Relaxed structures from a DFT study of gaseous GaMe2(CH2tBu); name: dimethyl(neopentyl)gallium

They can include metastable forms and fragments. An ion may have rearranged or come apart. Learned potentials proposed many of the starting structures.

The neutral form of GaMe2(CH2tBu) (7 C, 1 Ga and 17 H atoms, singlet), relaxed in ωB97X-D3(BJ):
25
pbc="F F F"
Ga 0.265 1.244 1.124
C 1.125 1.815 2.808
H 1.893 1.111 3.165
H 0.362 1.914 3.6
H 1.589 2.809 2.695
C -0.905 2.56 0.229
H -1.332 3.269 0.955
H -1.726 2.109 -0.348
H -0.297 3.15 -0.48
C 0.491 -2.544 -1.081
C -0.038 -1.135 -0.761
C 0.189 -0.23 -1.981
C -1.542 -1.226 -0.46
C 0.704 -0.567 0.463
H 1.569 -2.516 -1.307
H -0.027 -2.98 -1.952
H 0.344 -3.223 -0.224
H -0.305 -0.64 -2.877
H -0.212 0.782 -1.811
H 1.265 -0.137 -2.204
H -2.095 -1.652 -1.313
H -1.728 -1.869 0.416
H -1.969 -0.232 -0.248
H 1.794 -0.56 0.267
H 0.585 -1.252 1.324

The cation of GaMe2(CH2tBu) (7 C, 1 Ga and 17 H atoms, charge +1, doublet), relaxed in ωB97X-D3(BJ):
25
pbc="F F F"
Ga 0.116 1.462 1.061
C 0.253 0.963 2.92
H 1.29 1.119 3.258
H -0.013 -0.091 3.078
H -0.412 1.6 3.523
C -0.305 2.809 -0.256
H -0.218 3.796 0.227
H -1.34 2.684 -0.61
H 0.374 2.768 -1.118
C 0.584 -2.4 -0.903
C 0.059 -0.949 -0.7
C -0.296 -0.334 -2.059
C -1.181 -0.999 0.214
C 1.2 -0.221 -0.036
H 1.487 -2.413 -1.53
H -0.198 -2.984 -1.414
H 0.811 -2.889 0.057
H -1.066 -0.941 -2.558
H -0.694 0.687 -1.96
H 0.583 -0.299 -2.72
H -1.971 -1.61 -0.247
H -0.955 -1.427 1.202
H -1.642 0.003 0.351
H 1.921 0.321 -0.663
H 1.615 -0.656 0.884

The anion of GaMe2(CH2tBu) (7 C, 1 Ga and 17 H atoms, charge -1, doublet), relaxed in ωB97X-D3(BJ):
25
pbc="F F F"
Ga 0.16 0.234 1.769
C 1.452 1.455 2.767
H 2.506 1.175 2.593
H 1.273 1.44 3.856
H 1.32 2.5 2.42
C -1.752 0.823 2.171
H -1.911 0.93 3.259
H -2.517 0.127 1.786
H -1.935 1.813 1.706
C 0.879 -1.91 -1.045
C 0.103 -0.6 -1.252
C 0.344 -0.109 -2.693
C -1.398 -0.876 -1.072
C 0.572 0.451 -0.23
H 1.96 -1.751 -1.202
H 0.542 -2.695 -1.748
H 0.743 -2.272 -0.013
H 0.036 -0.863 -3.443
H -0.223 0.817 -2.889
H 1.414 0.113 -2.853
H -1.772 -1.586 -1.832
H -1.593 -1.298 -0.073
H -1.98 0.058 -1.155
H 0.113 1.429 -0.492
H 1.665 0.594 -0.336

The neutral form of GaMe(CH2tBu) (6 C, 1 Ga and 14 H atoms, doublet), relaxed in ωB97X-D3(BJ):
21
pbc="F F F"
Ga 0.725 -0.461 1.908
C 0.25 -0.043 3.8
H -0.627 0.623 3.852
H 1.096 0.443 4.311
H 0.024 -0.969 4.354
C 1.356 0.496 -1.31
C -0.067 0.012 -0.997
C -1.059 0.725 -1.932
C -0.153 -1.503 -1.234
C -0.412 0.33 0.467
H 2.096 -0.019 -0.675
H 1.621 0.302 -2.362
H 1.452 1.581 -1.132
H -2.092 0.396 -1.733
H -0.833 0.514 -2.991
H -1.02 1.817 -1.788
H 0.068 -1.756 -2.284
H -1.161 -1.882 -0.999
H 0.57 -2.042 -0.598
H -1.447 0.012 0.699
H -0.39 1.423 0.642

The cation of GaMe(CH2tBu) (6 C, 1 Ga and 14 H atoms, charge +1, singlet), relaxed in ωB97X-D3(BJ):
21
pbc="F F F"
Ga -0.655 -0.488 1.677
C -2.233 -0.221 2.723
H -2.967 0.366 2.15
H -2.676 -1.194 2.987
H -1.98 0.321 3.648
C -0.621 -0.556 -1.376
C 0.634 0.036 -0.718
C 1.84 -0.098 -1.659
C 0.387 1.514 -0.378
C 0.916 -0.735 0.596
H -1.522 -0.448 -0.728
H -0.868 -0.039 -2.315
H -0.498 -1.628 -1.597
H 1.657 0.444 -2.599
H 2.749 0.318 -1.198
H 2.032 -1.153 -1.907
H 1.252 1.964 0.134
H 0.177 2.106 -1.28
H -0.501 1.646 0.282
H 1.796 -0.343 1.133
H 1.079 -1.812 0.425

The anion of GaMe(CH2tBu) (6 C, 1 Ga and 14 H atoms, charge -1, singlet), relaxed in ωB97X-D3(BJ):
21
pbc="F F F"
Ga 1.176 -0.646 1.924
C 0.152 0.057 3.603
H -0.027 1.149 3.526
H 0.668 -0.144 4.559
H -0.844 -0.431 3.643
C 1.323 0.548 -1.384
C -0.034 -0.014 -0.934
C -1.15 0.688 -1.733
C -0.077 -1.518 -1.248
C -0.202 0.199 0.58
H 2.141 0.054 -0.835
H 1.485 0.403 -2.469
H 1.384 1.631 -1.172
H -2.14 0.301 -1.438
H -1.035 0.539 -2.825
H -1.144 1.774 -1.534
H 0.048 -1.713 -2.33
H -1.042 -1.953 -0.932
H 0.723 -2.043 -0.7
H -1.202 -0.169 0.898
H -0.204 1.287 0.803
